Relaxed surfaces of Ca2Rh12As7 (P-6)

Miller indices refer to the conventional cell with roughly a = 10.0 Å, c = 3.9 Å. A slab's termination, or an adsorbate's site, needn't be the most stable one. Unless it was free, the lattice is the bulk crystal's, which may come from another functional.

A (12-31) slab (21 As, 6 Ca and 36 Rh atoms), relaxed in RPBE with the first 32 atoms held:
63
Lattice="10.7992 0 0 -1.8295 12.631 0 0 0 21.6989" pbc="T T F"
As 3.646 10.704 6.234
As -1.004 6.999 6.538
As 6.289 3.635 6.593
As 2.831 4.901 6.674
Rh 1.55 2.759 6.817
Ca 2.128 7.953 6.791
Rh 8.396 4.83 6.862
Rh 5.268 0.463 6.966
Rh 7.908 1.89 6.976
Rh -0.989 9.434 7.111
Rh 5.811 11.636 7.077
Rh 5.065 8.934 7.235
Rh 1.404 11.047 7.186
Ca 8.9 12.596 7.23
Rh 5.091 5.983 7.324
Rh 7.545 7.569 7.261
As 10.026 3.03 7.451
Rh 0.524 5.307 7.503
As 2.944 0.916 7.576
Rh 4.219 3.185 7.736
As 7.417 9.949 7.824
As 6.905 0.667 8.783
As 7.542 5.976 8.962
Rh -0.681 7.442 9.021
As 0.624 9.657 9.013
Rh 2.952 5.385 9.124
As 4.296 7.604 9.09
Rh 6.677 3.166 9.345
Rh 9.371 4.532 9.443
Ca 3.57 10.628 9.383
Rh 9.189 1.68 9.483
Rh 0.399 12.188 9.541
Rh 4.6 1.101 9.66
Rh 9.104 10.16 9.746
Ca 1.422 2.657 9.81
Rh 6.484 8.709 9.781
Rh 6.568 11.589 9.759
Rh 2.038 7.894 10.037
As 0.706 5.729 10.078
As 4.429 3.611 10.217
Rh 5.515 5.881 10.219
As 8.873 12.629 10.378
As 8.42 3.471 11.447
Rh 8.222 6.098 11.406
Rh 0.729 10.118 11.459
As 2.029 12.401 11.622
Rh 4.424 8.035 11.663
As 5.744 10.33 11.75
Ca 6.908 0.775 11.923
Rh 3.608 2.274 12.041
Rh -0.092 4.439 11.962
Rh 0.054 7.251 11.979
Rh 9.973 1.704 12.107
Rh 6.093 3.898 12.074
As 9.317 9.18 12.059
Rh 1.549 0.27 12.169
Rh 8.006 11.315 12.172
Ca 2.905 5.365 12.402
Rh 3.426 10.589 12.395
As 2.186 8.452 12.498
Rh 7.108 8.5 12.483
As 6.066 6.327 12.633
As 1.336 2.65 12.94

A (12-31) slab with C added as an adsorbate (21 As, 1 C, 6 Ca and 36 Rh atoms), relaxed in RPBE with the first 31 atoms held:
64
Lattice="10.7992 0 0 -1.8295 12.631 0 0 0 21.6989" pbc="T T F"
As 1.345 2.64 6.262
As 6.071 6.298 6.552
As 2.196 8.442 6.702
Rh 7.117 8.475 6.707
Ca 2.904 5.352 6.797
Rh 3.444 10.572 6.822
Rh 1.559 0.261 7.023
Rh 7.993 11.283 7.018
Rh 9.973 1.697 7.086
Rh 6.081 3.86 7.122
Rh 3.616 2.261 7.176
Rh -0.092 4.424 7.235
Rh 0.058 7.235 7.232
As 9.319 9.161 7.17
Ca 6.921 0.749 7.279
Rh 4.438 8.011 7.548
As 5.758 10.297 7.486
As 2.038 12.389 7.585
Rh 0.735 10.114 7.734
As 8.413 3.457 7.754
Rh 8.224 6.076 7.779
As 8.864 12.612 8.783
As 4.394 3.598 9.015
Rh 5.543 5.831 8.954
As 0.71 5.691 9.127
Rh 2.039 7.91 9.152
Ca 1.428 2.649 9.396
Rh 6.543 8.645 9.417
Rh 9.139 10.213 9.477
Rh 6.593 11.588 9.479
Rh 4.622 1.079 9.556
Rh 9.447 4.423 9.73
Rh 0.422 12.195 9.66
Rh 9.192 1.662 9.751
Ca 3.543 10.657 9.803
Rh 6.682 3.183 9.895
Rh 2.957 5.398 10.075
Rh -0.799 7.306 10.099
As 4.293 7.622 10.075
As 7.663 6.091 10.16
As 0.572 9.617 10.253
As 6.929 0.685 10.383
As 7.422 9.937 11.36
Rh 4.194 3.199 11.466
As 2.94 0.918 11.625
Rh 0.497 5.288 11.7
As 10.012 3.001 11.762
Rh 5 6.027 12.04
Rh 1.387 11.076 12.029
Ca 8.921 12.55 11.987
Rh 7.513 7.541 12.115
Rh 5.08 8.875 12.11
Rh -1.021 9.39 12.093
Rh 5.766 11.596 12.099
Rh 5.279 0.539 12.242
Rh 8.22 4.691 12.181
Rh 7.993 1.722 12.261
Rh 1.527 2.733 12.392
Ca 2.116 7.952 12.44
As 2.763 4.867 12.531
As 6.269 3.333 12.631
As -0.961 6.979 12.674
C 5.838 7.383 13.05
As 3.606 10.756 12.992

A (12-31) slab with C added as an adsorbate (21 As, 1 C, 6 Ca and 36 Rh atoms), relaxed in RPBE with the first 32 atoms held:
64
Lattice="10.7992 0 0 -1.8295 12.631 0 0 0 21.6989" pbc="T T F"
As 3.646 10.704 6.234
As -1.004 6.999 6.538
As 6.289 3.635 6.593
As 2.831 4.901 6.674
Rh 1.55 2.759 6.817
Ca 2.128 7.953 6.791
Rh 8.396 4.83 6.862
Rh 5.268 0.463 6.966
Rh 7.908 1.89 6.976
Rh -0.989 9.434 7.111
Rh 5.811 11.636 7.077
Rh 5.065 8.934 7.235
Rh 1.404 11.047 7.186
Ca 8.9 12.596 7.23
Rh 5.091 5.983 7.324
Rh 7.545 7.569 7.261
As 10.026 3.03 7.451
Rh 0.524 5.307 7.503
As 2.944 0.916 7.576
Rh 4.219 3.185 7.736
As 7.417 9.949 7.824
As 6.905 0.667 8.783
As 7.542 5.976 8.962
Rh -0.681 7.442 9.021
As 0.624 9.657 9.013
Rh 2.952 5.385 9.124
As 4.296 7.604 9.09
Rh 6.677 3.166 9.345
Rh 9.371 4.532 9.443
Ca 3.57 10.628 9.383
Rh 9.189 1.68 9.483
Rh 0.399 12.188 9.541
Rh 4.589 1.101 9.648
Rh 9.104 10.239 9.68
Ca 1.409 2.66 9.809
Rh 6.599 8.684 9.806
Rh 6.563 11.57 9.751
Rh 2.051 7.917 10.028
As 0.717 5.712 10.081
As 4.401 3.575 10.227
Rh 5.5 5.836 10.192
As 8.869 12.612 10.35
As 8.401 3.39 11.435
Rh 0.774 10.118 11.507
Rh 8.021 5.968 11.637
Rh 4.479 7.977 11.647
As 2.071 12.365 11.604
As 5.923 10.11 11.747
Ca 6.921 0.683 11.949
Rh 3.563 2.188 12.038
Rh -0.082 4.38 11.962
Rh 0.115 7.246 11.967
Rh 8.447 8.784 11.953
Rh 10.001 1.669 12.095
Rh 6.022 3.804 12.083
Rh 1.539 0.12 12.242
Rh 7.817 11.579 12.243
Rh 3.544 10.54 12.317
Ca 2.831 5.317 12.442
As 2.247 8.449 12.522
C 9.133 7.165 12.587
As 5.842 6.197 12.655
As 1.321 2.601 12.96
As -1.027 10.506 13.115

A (12-31) slab with C added as an adsorbate (21 As, 1 C, 6 Ca and 36 Rh atoms), relaxed in RPBE with the first 32 atoms held:
64
Lattice="10.7992 0 0 -1.8295 12.631 0 0 0 21.6989" pbc="T T F"
As 3.646 10.704 6.234
As -1.004 6.999 6.538
As 6.289 3.635 6.593
As 2.831 4.901 6.674
Rh 1.55 2.759 6.817
Ca 2.128 7.953 6.791
Rh 8.396 4.83 6.862
Rh 5.268 0.463 6.966
Rh 7.908 1.89 6.976
Rh -0.989 9.434 7.111
Rh 5.811 11.636 7.077
Rh 5.065 8.934 7.235
Rh 1.404 11.047 7.186
Ca 8.9 12.596 7.23
Rh 5.091 5.983 7.324
Rh 7.545 7.569 7.261
As 10.026 3.03 7.451
Rh 0.524 5.307 7.503
As 2.944 0.916 7.576
Rh 4.219 3.185 7.736
As 7.417 9.949 7.824
As 6.905 0.667 8.783
As 7.542 5.976 8.962
Rh -0.681 7.442 9.021
As 0.624 9.657 9.013
Rh 2.952 5.385 9.124
As 4.296 7.604 9.09
Rh 6.677 3.166 9.345
Rh 9.371 4.532 9.443
Ca 3.57 10.628 9.383
Rh 9.189 1.68 9.483
Rh 0.399 12.188 9.541
Rh 4.589 1.103 9.654
Rh 9.099 10.156 9.724
Ca 1.415 2.662 9.805
Rh 6.533 8.706 9.836
Rh 6.57 11.582 9.755
Rh 2.04 7.894 10.024
As 0.711 5.706 10.064
As 4.419 3.601 10.234
Rh 5.514 5.873 10.213
As 8.884 12.61 10.259
Rh 8.228 6.379 11.301
As 8.401 3.429 11.425
Rh 0.655 10.078 11.472
Rh 4.406 8.03 11.648
As 2.005 12.366 11.617
As 9.161 8.764 11.744
As 5.711 10.321 11.758
Ca 6.849 0.76 11.912
Rh -0.124 4.396 11.941
Rh 3.521 2.219 12.003
Rh 0.152 7.15 12.014
Rh 6.106 3.874 12.071
Rh 8.03 11.329 12.168
Rh 1.464 0.188 12.255
Rh 9.994 1.649 12.256
Ca 2.954 5.395 12.404
Rh 3.397 10.571 12.367
As 2.171 8.453 12.488
As 6.077 6.324 12.6
Rh 7.012 8.539 12.682
As 1.373 2.802 12.968
C 10.534 0.035 13.219

A (12-31) slab (21 As, 6 Ca and 36 Rh atoms), relaxed in RPBE with the first 31 atoms held:
63
Lattice="10.7992 0 0 -1.8295 12.631 0 0 0 21.6989" pbc="T T F"
As 1.345 2.64 6.262
As 6.071 6.298 6.552
As 2.196 8.442 6.702
Rh 7.117 8.475 6.707
Ca 2.904 5.352 6.797
Rh 3.444 10.572 6.822
Rh 1.559 0.261 7.023
Rh 7.993 11.283 7.018
Rh 9.973 1.697 7.086
Rh 6.081 3.86 7.122
Rh 3.616 2.261 7.176
Rh -0.092 4.424 7.235
Rh 0.058 7.235 7.232
As 9.319 9.161 7.17
Ca 6.921 0.749 7.279
Rh 4.438 8.011 7.548
As 5.758 10.297 7.486
As 2.038 12.389 7.585
Rh 0.735 10.114 7.734
As 8.413 3.457 7.754
Rh 8.224 6.076 7.779
As 8.864 12.612 8.783
As 4.394 3.598 9.015
Rh 5.543 5.831 8.954
As 0.71 5.691 9.127
Rh 2.039 7.91 9.152
Ca 1.428 2.649 9.396
Rh 6.543 8.645 9.417
Rh 9.139 10.213 9.477
Rh 6.593 11.588 9.479
Rh 4.622 1.079 9.556
Rh 9.452 4.41 9.741
Rh 0.42 12.201 9.665
Rh 9.197 1.654 9.774
Ca 3.57 10.641 9.817
Rh 6.697 3.218 9.872
Rh 2.95 5.392 10.07
Rh -0.751 7.318 10.101
As 4.296 7.605 10.114
As 7.633 5.987 10.156
As 0.565 9.613 10.241
As 6.933 0.695 10.398
As 7.401 9.925 11.379
Rh 4.215 3.182 11.458
As 2.946 0.913 11.632
Rh 0.526 5.289 11.707
As 10.031 2.996 11.792
Rh 5.07 5.978 11.885
Rh 7.496 7.523 11.918
Rh 5.057 8.93 11.973
Rh 1.387 11.041 12.021
Ca 8.913 12.556 11.984
Rh -1.032 9.38 12.082
Rh 5.807 11.631 12.114
Rh 5.274 0.453 12.211
Rh 7.892 1.88 12.25
Rh 8.384 4.816 12.275
Rh 1.557 2.75 12.403
Ca 2.126 7.941 12.417
As 2.828 4.895 12.526
As 6.281 3.644 12.599
As 9.764 6.968 12.642
As 3.636 10.701 12.955

A (12-31) slab with O added as an adsorbate (21 As, 6 Ca, 1 O and 36 Rh atoms), relaxed in r2SCAN with the first 32 atoms held:
64
Lattice="10.6508 0 0 -1.814 12.4511 0 0 0 21.5933" pbc="T T F"
As 3.582 10.542 6.24
As -0.996 6.9 6.528
As 6.203 3.568 6.582
As 2.788 4.839 6.665
Ca 2.096 7.84 6.746
Rh 1.525 2.727 6.807
Rh 8.277 4.755 6.847
Rh 5.191 0.455 6.951
Rh 7.799 1.85 6.965
Rh -0.989 9.305 7.096
Rh 5.721 11.471 7.062
Rh 7.431 7.459 7.241
Rh 4.995 8.805 7.215
Rh 1.374 10.89 7.17
Ca 8.772 12.417 7.186
Rh 5.014 5.902 7.304
As 9.886 2.977 7.428
As 2.892 0.905 7.547
Rh 0.511 5.23 7.481
Rh 4.159 3.138 7.707
As 7.314 9.811 7.794
As 6.807 0.65 8.747
As 7.432 5.889 8.917
Rh -0.672 7.335 8.971
As 4.224 7.499 9.04
As 0.615 9.517 8.963
Rh 2.903 5.305 9.08
Rh 6.582 3.113 9.3
Ca 3.511 10.474 9.332
Rh 9.064 1.652 9.431
Rh 9.233 4.464 9.394
Rh 0.381 12.014 9.484
Rh 4.491 1.09 9.603
Rh 6.403 8.58 9.722
Rh 8.978 10.018 9.693
Rh 6.472 11.421 9.691
Ca 1.404 2.62 9.755
As 0.697 5.645 10.03
Rh 2.003 7.784 9.975
As 4.348 3.545 10.105
Rh 5.443 5.776 10.154
As 10.563 0 10.283
Rh 8.167 6.109 11.266
As 8.207 3.443 11.361
Rh 0.728 9.985 11.37
As 1.986 12.23 11.546
Rh 4.374 7.912 11.572
As 5.655 10.193 11.651
Ca 6.792 0.754 11.868
Rh -0.15 4.375 11.858
Rh 0.037 7.172 11.875
Rh 1.522 0.326 12.042
Rh 9.734 1.664 12.004
As 9.217 9.14 12.037
Rh 3.655 2.255 12.062
Rh 5.868 3.742 12.07
Rh 7.862 11.224 12.073
Rh 3.373 10.442 12.272
As 2.163 8.329 12.386
Rh 7.044 8.434 12.376
Ca 2.911 5.256 12.521
As 6.076 6.277 12.476
As 1.183 2.587 12.81
O 4.245 3.716 13.29

A (12-31) slab with O added as an adsorbate (21 As, 6 Ca, 1 O and 36 Rh atoms), relaxed in r2SCAN with the first 31 atoms held:
64
Lattice="10.6508 0 0 -1.814 12.4511 0 0 0 21.5933" pbc="T T F"
As 1.327 2.603 6.269
As 5.982 6.203 6.547
As 2.154 8.308 6.694
Rh 7.021 8.351 6.718
Ca 2.855 5.27 6.754
Rh 3.389 10.408 6.815
Rh 1.541 0.251 7.012
Rh 7.87 11.13 7.005
Rh 9.833 1.659 7.072
Rh 5.99 3.797 7.115
As 9.194 9.058 7.12
Ca 6.817 0.728 7.238
Rh 3.565 2.225 7.165
Rh -0.102 4.352 7.218
Rh 0.033 7.129 7.225
Rh 4.368 7.888 7.524
As 5.668 10.151 7.465
As 2.012 12.207 7.561
As 8.287 3.388 7.727
Rh 8.11 5.967 7.743
Rh 0.723 9.97 7.714
As 8.735 12.429 8.747
Rh 5.459 5.748 8.915
As 4.323 3.547 8.973
As 0.694 5.602 9.078
Rh 2.001 7.794 9.107
Ca 1.405 2.608 9.347
Rh 6.439 8.523 9.369
Rh 9.009 10.062 9.427
Rh 6.493 11.418 9.428
Rh 4.557 1.062 9.506
Rh 0.404 12.039 9.611
Rh 9.058 1.629 9.693
Rh 9.322 4.345 9.673
Ca 3.48 10.489 9.728
Rh 6.611 3.133 9.846
Rh 2.905 5.314 10.001
Rh -0.761 7.208 10.029
As 7.54 5.942 10.082
As 4.225 7.516 10.059
As 0.552 9.465 10.182
As 6.815 0.671 10.28
As 7.343 9.784 11.289
Rh 4.163 3.147 11.372
As 2.884 0.916 11.552
Rh 0.525 5.249 11.623
As 9.934 2.987 11.665
Rh 4.973 5.937 11.798
Rh 7.369 7.424 11.844
Rh 4.991 8.901 11.833
Rh 1.342 10.895 11.928
Rh -0.999 9.234 12.005
Rh 5.194 0.429 12.092
Rh 5.795 11.491 12.125
Rh 7.818 1.807 12.164
Rh 8.259 4.721 12.153
Ca 8.785 12.407 12.182
Rh 1.553 2.751 12.283
As 2.794 4.851 12.428
Ca 2.11 7.835 12.359
As 6.206 3.569 12.476
As 9.602 6.854 12.545
As 3.548 10.551 12.823
O 8.691 0.324 13.192

A (12-31) slab with O added as an adsorbate (21 As, 6 Ca, 1 O and 36 Rh atoms), relaxed in r2SCAN with the first 32 atoms held:
64
Lattice="10.6508 0 0 -1.814 12.4511 0 0 0 21.5933" pbc="T T F"
As 3.582 10.542 6.24
As -0.996 6.9 6.528
As 6.203 3.568 6.582
As 2.788 4.839 6.665
Ca 2.096 7.84 6.746
Rh 1.525 2.727 6.807
Rh 8.277 4.755 6.847
Rh 5.191 0.455 6.951
Rh 7.799 1.85 6.965
Rh -0.989 9.305 7.096
Rh 5.721 11.471 7.062
Rh 7.431 7.459 7.241
Rh 4.995 8.805 7.215
Rh 1.374 10.89 7.17
Ca 8.772 12.417 7.186
Rh 5.014 5.902 7.304
As 9.886 2.977 7.428
As 2.892 0.905 7.547
Rh 0.511 5.23 7.481
Rh 4.159 3.138 7.707
As 7.314 9.811 7.794
As 6.807 0.65 8.747
As 7.432 5.889 8.917
Rh -0.672 7.335 8.971
As 4.224 7.499 9.04
As 0.615 9.517 8.963
Rh 2.903 5.305 9.08
Rh 6.582 3.113 9.3
Ca 3.511 10.474 9.332
Rh 9.064 1.652 9.431
Rh 9.233 4.464 9.394
Rh 0.381 12.014 9.484
Rh 4.533 1.077 9.602
Ca 1.404 2.623 9.721
Rh 6.395 8.579 9.735
Rh 8.957 10.023 9.711
Rh 6.479 11.416 9.689
As 0.683 5.633 10.03
Rh 1.99 7.775 9.966
As 4.348 3.555 10.148
Rh 5.43 5.787 10.137
As 8.767 12.446 10.234
As 8.221 3.415 11.347
Rh 8.082 5.983 11.355
Rh 0.645 9.956 11.381
As 1.971 12.203 11.526
Rh 4.319 7.869 11.58
As 5.594 10.103 11.589
Rh -0.134 4.308 11.84
Rh 3.534 2.226 11.936
Rh -0.006 7.13 11.871
As 9.094 9.018 11.915
Rh 1.496 0.283 12.045
Rh 5.942 3.831 11.993
Ca 6.785 0.678 12.07
Rh 9.697 1.667 12.136
Rh 7.821 11.271 12.092
Rh 3.323 10.386 12.243
Ca 2.821 5.269 12.338
As 2.097 8.3 12.39
As 5.944 6.218 12.529
Rh 6.942 8.376 12.464
As 1.297 2.609 12.781
O 8.696 0.242 13.1

A (12-31) slab (21 As, 6 Ca and 36 Rh atoms), relaxed in r2SCAN with the first 32 atoms held:
63
Lattice="10.6508 0 0 -1.814 12.4511 0 0 0 21.5933" pbc="T T F"
As 3.582 10.542 6.24
As -0.996 6.9 6.528
As 6.203 3.568 6.582
As 2.788 4.839 6.665
Ca 2.096 7.84 6.746
Rh 1.525 2.727 6.807
Rh 8.277 4.755 6.847
Rh 5.191 0.455 6.951
Rh 7.799 1.85 6.965
Rh -0.989 9.305 7.096
Rh 5.721 11.471 7.062
Rh 7.431 7.459 7.241
Rh 4.995 8.805 7.215
Rh 1.374 10.89 7.17
Ca 8.772 12.417 7.186
Rh 5.014 5.902 7.304
As 9.886 2.977 7.428
As 2.892 0.905 7.547
Rh 0.511 5.23 7.481
Rh 4.159 3.138 7.707
As 7.314 9.811 7.794
As 6.807 0.65 8.747
As 7.432 5.889 8.917
Rh -0.672 7.335 8.971
As 4.224 7.499 9.04
As 0.615 9.517 8.963
Rh 2.903 5.305 9.08
Rh 6.582 3.113 9.3
Ca 3.511 10.474 9.332
Rh 9.064 1.652 9.431
Rh 9.233 4.464 9.394
Rh 0.381 12.014 9.484
Rh 4.537 1.079 9.601
Ca 1.399 2.615 9.748
Rh 6.371 8.594 9.72
Rh 8.972 10.012 9.692
Rh 6.469 11.425 9.701
As 0.689 5.638 10.023
Rh 1.998 7.776 9.975
As 4.358 3.562 10.149
Rh 5.433 5.798 10.147
As 8.75 12.447 10.299
Rh 8.105 5.982 11.339
As 8.29 3.396 11.367
Rh 0.722 9.973 11.371
As 2.004 12.219 11.542
Rh 4.355 7.909 11.583
As 5.653 10.183 11.66
Ca 6.805 0.754 11.861
Rh 3.563 2.237 11.942
Rh -0.106 4.366 11.874
Rh 0.022 7.151 11.875
Rh 9.833 1.664 12.013
Rh 6.002 3.841 11.972
As 9.2 9.106 12.021
Rh 1.531 0.26 12.072
Rh 7.874 11.175 12.077
Ca 2.853 5.282 12.335
Rh 3.371 10.421 12.294
As 2.143 8.315 12.398
Rh 7.02 8.378 12.354
As 5.98 6.234 12.531
As 1.32 2.612 12.819

A (12-31) slab with OH added as an adsorbate (21 As, 6 Ca, 1 H, 1 O and 36 Rh atoms), relaxed in r2SCAN with the first 31 atoms held:
65
Lattice="10.6508 0 0 -1.814 12.4511 0 0 0 21.5933" pbc="T T F"
As 1.327 2.603 6.269
As 5.982 6.203 6.547
As 2.154 8.308 6.694
Rh 7.021 8.351 6.718
Ca 2.855 5.27 6.754
Rh 3.389 10.408 6.815
Rh 1.541 0.251 7.012
Rh 7.87 11.13 7.005
Rh 9.833 1.659 7.072
Rh 5.99 3.797 7.115
As 9.194 9.058 7.12
Ca 6.817 0.728 7.238
Rh 3.565 2.225 7.165
Rh -0.102 4.352 7.218
Rh 0.033 7.129 7.225
Rh 4.368 7.888 7.524
As 5.668 10.151 7.465
As 2.012 12.207 7.561
As 8.287 3.388 7.727
Rh 8.11 5.967 7.743
Rh 0.723 9.97 7.714
As 8.735 12.429 8.747
Rh 5.459 5.748 8.915
As 4.323 3.547 8.973
As 0.694 5.602 9.078
Rh 2.001 7.794 9.107
Ca 1.405 2.608 9.347
Rh 6.439 8.523 9.369
Rh 9.009 10.062 9.427
Rh 6.493 11.418 9.428
Rh 4.557 1.062 9.506
Rh 0.398 12.03 9.61
Rh 9.074 1.626 9.712
Rh 9.331 4.347 9.684
Rh 6.604 3.194 9.818
Ca 3.519 10.491 9.759
Rh 2.906 5.314 10.003
As 7.499 5.821 10.103
Rh -0.717 7.291 10.11
As 4.23 7.504 10.053
As 0.577 9.491 10.162
As 6.832 0.687 10.318
As 7.287 9.781 11.259
Rh 4.169 3.138 11.38
As 2.909 0.896 11.54
Rh 0.535 5.213 11.619
As 9.909 2.93 11.703
Rh 4.981 5.912 11.803
Rh 7.451 7.411 11.772
Rh 5.019 8.789 11.882
Rh 1.416 10.852 11.928
Rh 5.727 11.471 12.009
Rh 5.203 0.443 12.121
Rh 7.786 1.842 12.149
Rh -0.903 9.233 12.07
Ca 8.79 12.35 12.129
Rh 8.307 4.727 12.207
Rh 1.552 2.711 12.298
Ca 2.12 7.821 12.344
As 2.798 4.83 12.426
As 6.211 3.596 12.494
As 9.652 6.846 12.557
As 3.619 10.53 12.841
O -1.126 10.79 13.476
H -0.515 10.677 14.207

A (12-31) slab with OH added as an adsorbate (21 As, 6 Ca, 1 H, 1 O and 36 Rh atoms), relaxed in r2SCAN with the first 32 atoms held:
65
Lattice="10.6508 0 0 -1.814 12.4511 0 0 0 21.5933" pbc="T T F"
As 3.582 10.542 6.24
As -0.996 6.9 6.528
As 6.203 3.568 6.582
As 2.788 4.839 6.665
Ca 2.096 7.84 6.746
Rh 1.525 2.727 6.807
Rh 8.277 4.755 6.847
Rh 5.191 0.455 6.951
Rh 7.799 1.85 6.965
Rh -0.989 9.305 7.096
Rh 5.721 11.471 7.062
Rh 7.431 7.459 7.241
Rh 4.995 8.805 7.215
Rh 1.374 10.89 7.17
Ca 8.772 12.417 7.186
Rh 5.014 5.902 7.304
As 9.886 2.977 7.428
As 2.892 0.905 7.547
Rh 0.511 5.23 7.481
Rh 4.159 3.138 7.707
As 7.314 9.811 7.794
As 6.807 0.65 8.747
As 7.432 5.889 8.917
Rh -0.672 7.335 8.971
As 4.224 7.499 9.04
As 0.615 9.517 8.963
Rh 2.903 5.305 9.08
Rh 6.582 3.113 9.3
Ca 3.511 10.474 9.332
Rh 9.064 1.652 9.431
Rh 9.233 4.464 9.394
Rh 0.381 12.014 9.484
Rh 4.534 1.083 9.603
Rh 6.382 8.565 9.719
Rh 8.968 10.004 9.692
Rh 6.466 11.413 9.693
Ca 1.4 2.611 9.75
As 0.688 5.634 10.016
Rh 1.995 7.774 9.969
As 4.344 3.552 10.153
Rh 5.45 5.75 10.164
As 8.741 12.442 10.297
As 8.253 3.418 11.341
Rh 8.114 5.988 11.334
Rh 0.707 9.965 11.366
As 1.98 12.214 11.528
Rh 4.349 7.897 11.566
As 5.646 10.17 11.651
Rh -0.13 4.374 11.87
Rh 0.016 7.137 11.874
Rh 9.815 1.676 11.992
Rh 3.503 2.254 11.955
As 9.184 9.074 12.004
Rh 1.511 0.247 12.076
Ca 6.806 0.755 12.071
Rh 5.876 3.807 12.078
Rh 7.876 11.153 12.07
Ca 2.829 5.279 12.326
Rh 3.357 10.414 12.273
As 2.14 8.311 12.39
Rh 7.006 8.362 12.369
As 5.973 6.208 12.514
As 1.276 2.612 12.814
O 6.061 2.228 13.484
H 5.485 2.364 14.237

A (12-31) slab (21 As, 6 Ca and 36 Rh atoms), relaxed in r2SCAN with the first 31 atoms held:
63
Lattice="10.6508 0 0 -1.814 12.4511 0 0 0 21.5933" pbc="T T F"
As 1.327 2.603 6.269
As 5.982 6.203 6.547
As 2.154 8.308 6.694
Rh 7.021 8.351 6.718
Ca 2.855 5.27 6.754
Rh 3.389 10.408 6.815
Rh 1.541 0.251 7.012
Rh 7.87 11.13 7.005
Rh 9.833 1.659 7.072
Rh 5.99 3.797 7.115
As 9.194 9.058 7.12
Ca 6.817 0.728 7.238
Rh 3.565 2.225 7.165
Rh -0.102 4.352 7.218
Rh 0.033 7.129 7.225
Rh 4.368 7.888 7.524
As 5.668 10.151 7.465
As 2.012 12.207 7.561
As 8.287 3.388 7.727
Rh 8.11 5.967 7.743
Rh 0.723 9.97 7.714
As 8.735 12.429 8.747
Rh 5.459 5.748 8.915
As 4.323 3.547 8.973
As 0.694 5.602 9.078
Rh 2.001 7.794 9.107
Ca 1.405 2.608 9.347
Rh 6.439 8.523 9.369
Rh 9.009 10.062 9.427
Rh 6.493 11.418 9.428
Rh 4.557 1.062 9.506
Rh 0.399 12.031 9.61
Rh 9.076 1.628 9.714
Rh 9.309 4.348 9.687
Rh 6.603 3.141 9.787
Ca 3.506 10.489 9.757
Rh 2.902 5.314 10.006
Rh -0.747 7.207 10.044
As 7.544 5.951 10.079
As 4.223 7.505 10.057
As 0.552 9.465 10.185
As 6.831 0.678 10.32
As 7.295 9.791 11.305
Rh 4.155 3.139 11.38
As 2.892 0.905 11.552
Rh 0.513 5.217 11.622
As 9.892 2.943 11.703
Rh 4.986 5.904 11.801
Rh 7.379 7.419 11.847
Rh 4.983 8.807 11.885
Rh 1.354 10.886 11.925
Ca 8.781 12.379 11.921
Rh -1.034 9.255 11.994
Rh 5.713 11.471 12.019
Rh 5.195 0.449 12.118
Rh 7.777 1.852 12.147
Rh 8.286 4.755 12.185
Rh 1.531 2.718 12.31
As 2.781 4.833 12.421
Ca 2.092 7.831 12.354
As 6.207 3.611 12.471
As 9.628 6.878 12.554
As 3.568 10.546 12.84

A (12-31) slab (21 As, 6 Ca and 36 Rh atoms), relaxed in HSE06+D4 with the first 32 atoms held:
63
Lattice="10.6508 0 0 -1.814 12.4511 0 0 0 21.5933" pbc="T T F"
As 3.582 10.542 6.24
As -0.996 6.9 6.528
As 6.203 3.568 6.582
As 2.788 4.839 6.665
Ca 2.096 7.84 6.746
Rh 1.525 2.727 6.807
Rh 8.277 4.755 6.847
Rh 5.191 0.455 6.951
Rh 7.799 1.85 6.965
Rh -0.989 9.305 7.096
Rh 5.721 11.471 7.062
Rh 7.431 7.459 7.241
Rh 4.995 8.805 7.215
Rh 1.374 10.89 7.17
Ca 8.772 12.417 7.186
Rh 5.014 5.902 7.304
As 9.886 2.977 7.428
As 2.892 0.905 7.547
Rh 0.511 5.23 7.481
Rh 4.159 3.138 7.707
As 7.314 9.811 7.794
As 6.807 0.65 8.747
As 7.432 5.889 8.917
Rh -0.672 7.335 8.971
As 4.224 7.499 9.04
As 0.615 9.517 8.963
Rh 2.903 5.305 9.08
Rh 6.582 3.113 9.3
Ca 3.511 10.474 9.332
Rh 9.064 1.652 9.431
Rh 9.233 4.464 9.394
Rh 0.381 12.014 9.484
Rh 4.548 1.079 9.554
Rh 8.969 10.075 9.599
Ca 1.398 2.609 9.695
Rh 6.359 8.645 9.71
Rh 6.47 11.448 9.662
Rh 2.001 7.768 9.899
As 0.69 5.614 9.954
As 4.385 3.557 10.109
Rh 5.431 5.795 10.101
As 8.732 12.441 10.264
Rh 8.126 6.178 11.214
As 8.322 3.382 11.3
Rh 0.604 9.936 11.334
As 9.049 8.523 11.384
As 1.952 12.208 11.442
Rh 4.319 7.929 11.497
As 5.626 10.235 11.604
Ca 6.786 0.775 11.794
Rh 3.493 2.225 11.828
Rh -0.07 4.317 11.798
Rh 0.168 7.043 11.849
Rh 6.085 3.88 11.908
Rh 1.505 0.235 12.009
Rh 9.829 1.662 11.98
Rh 7.834 11.207 12.009
Ca 2.89 5.292 12.249
Rh 3.336 10.447 12.171
As 2.126 8.366 12.27
Rh 6.956 8.45 12.33
As 6.007 6.289 12.398
As 1.3 2.595 12.742
